Relaxed structures from a DFT study of Hf(NH3)F adsorbed on Hf/N-terminated HfN(100)

They can include metastable forms and reference structures, such as a clean host or a free molecule. Learned potentials proposed many of the starting structures, and made any amorphous part.

A slab (FH3Hf41N41), relaxed in rev-vdW-DF2 with the first 40 atoms held:
86
Lattice="10.1277 0 0 0 10.1277 0 0 0 25" pbc="T T F"
N 0.01 0 6
Hf 5.074 0 6
N 3.048 1.013 6
Hf 8.112 1.013 6
Hf 1.023 2.026 6
N 6.087 2.026 6
Hf 4.061 3.038 6
N 9.125 3.038 6
N 2.035 4.051 6
Hf 7.099 4.051 6
Hf 0.01 5.064 6
N 5.074 5.064 6
Hf 3.048 6.077 6
N 8.112 6.077 6
N 1.023 7.089 6
Hf 6.087 7.089 6
N 4.061 8.102 6
Hf 9.125 8.102 6
Hf 2.035 9.115 6
N 7.099 9.115 6
Hf 0.01 0 8.265
N 5.074 0 8.265
Hf 3.048 1.013 8.265
N 8.112 1.013 8.265
N 1.023 2.026 8.265
Hf 6.087 2.026 8.265
N 4.061 3.038 8.265
Hf 9.125 3.038 8.265
Hf 2.035 4.051 8.265
N 7.099 4.051 8.265
N 0.01 5.064 8.265
Hf 5.074 5.064 8.265
N 3.048 6.077 8.265
Hf 8.112 6.077 8.265
Hf 1.023 7.089 8.265
N 6.087 7.089 8.265
Hf 4.061 8.102 8.265
N 9.125 8.102 8.265
N 2.035 9.115 8.265
Hf 7.099 9.115 8.265
Hf 8.121 0.992 10.522
Hf 1.021 2.014 10.519
N 6.094 2.027 10.55
Hf 4.064 3.043 10.525
Hf 7.106 4.06 10.524
Hf 0.007 5.077 10.519
Hf 3.037 6.079 10.521
Hf 6.11 7.09 10.52
Hf 2.018 9.111 10.516
Hf 5.084 10.126 10.517
N 3.051 1.009 10.556
N 9.127 3.033 10.564
N 2.032 4.048 10.561
N 5.076 5.071 10.555
N 8.117 6.075 10.575
N 1.015 7.093 10.576
N 4.064 8.102 10.559
Hf 9.129 8.1 10.623
N 7.093 9.114 10.558
N 0.009 10.126 10.577
Hf 3.066 1.022 12.705
Hf 6.084 2.037 12.697
Hf 9.13 3.03 12.71
Hf 2.046 4.042 12.717
Hf 5.064 5.057 12.71
Hf 4.062 8.098 12.703
Hf 0.053 0.026 12.814
N 5.067 0.005 12.828
N 8.107 1.032 12.801
N 0.024 5.018 12.791
Hf 8.107 6.025 12.814
Hf 1.075 7.062 12.796
N 6.067 7.082 12.797
N 9.112 8.107 12.807
N 2.08 9.13 12.786
Hf 7.057 9.139 12.786
N 1.034 2.027 12.854
N 4.067 3.037 12.854
N 7.102 4.039 12.855
N 3.064 6.071 12.854
Hf 9.12 8.087 14.926
F 7.297 9.016 14.995
H 0.496 6.341 16.454
H 1.223 7.815 16.591
N 0.316 7.334 16.671
H 10.116 7.405 17.646

A slab (FH3Hf41N41), relaxed in rev-vdW-DF2 with the first 40 atoms held:
86
Lattice="10.1277 0 0 0 10.1277 0 0 0 25" pbc="T T F"
N 0.01 0 6
Hf 5.074 0 6
N 3.048 1.013 6
Hf 8.112 1.013 6
Hf 1.023 2.026 6
N 6.087 2.026 6
Hf 4.061 3.038 6
N 9.125 3.038 6
N 2.035 4.051 6
Hf 7.099 4.051 6
Hf 0.01 5.064 6
N 5.074 5.064 6
Hf 3.048 6.077 6
N 8.112 6.077 6
N 1.023 7.089 6
Hf 6.087 7.089 6
N 4.061 8.102 6
Hf 9.125 8.102 6
Hf 2.035 9.115 6
N 7.099 9.115 6
Hf 0.01 0 8.265
N 5.074 0 8.265
Hf 3.048 1.013 8.265
N 8.112 1.013 8.265
N 1.023 2.026 8.265
Hf 6.087 2.026 8.265
N 4.061 3.038 8.265
Hf 9.125 3.038 8.265
Hf 2.035 4.051 8.265
N 7.099 4.051 8.265
N 0.01 5.064 8.265
Hf 5.074 5.064 8.265
N 3.048 6.077 8.265
Hf 8.112 6.077 8.265
Hf 1.023 7.089 8.265
N 6.087 7.089 8.265
Hf 4.061 8.102 8.265
N 9.125 8.102 8.265
N 2.035 9.115 8.265
Hf 7.099 9.115 8.265
Hf 5.076 0.011 10.521
Hf 8.108 1.03 10.516
Hf 1.011 2.028 10.519
Hf 4.074 3.042 10.519
Hf 10.117 5.055 10.522
Hf 3.057 6.07 10.524
N 1.024 7.082 10.55
Hf 6.087 7.066 10.52
Hf 9.123 8.092 10.517
Hf 2.04 9.113 10.525
N 3.045 1.016 10.561
N 6.09 2.033 10.576
N 9.123 3.04 10.577
N 2.031 4.048 10.564
Hf 7.097 4.047 10.623
N 5.073 5.059 10.575
N 8.111 6.083 10.559
N 4.068 8.1 10.555
N 7.1 9.112 10.559
N 0.006 10.125 10.556
Hf 3.039 1.002 12.717
Hf 2.027 4.046 12.71
Hf 1.034 7.092 12.697
Hf 4.054 8.112 12.71
Hf 7.095 9.115 12.703
Hf 0.019 10.11 12.705
N 8.127 0.968 12.787
Hf 6.059 1.974 12.796
N 4.015 3.025 12.791
Hf 9.151 2.996 12.814
N 7.104 4.064 12.807
N 0.029 5.069 12.801
Hf 5.022 5.069 12.815
Hf 8.137 6.12 12.786
N 6.079 7.109 12.797
N 9.13 8.109 12.827
N 1.025 2.015 12.853
N 3.037 6.074 12.855
N 2.034 9.108 12.854
N 5.068 10.112 12.854
Hf 7.088 4.054 14.926
F 8.013 5.879 14.995
H 5.361 2.55 16.49
H 6.832 1.806 16.557
N 6.363 2.717 16.673
H 6.474 3.025 17.651
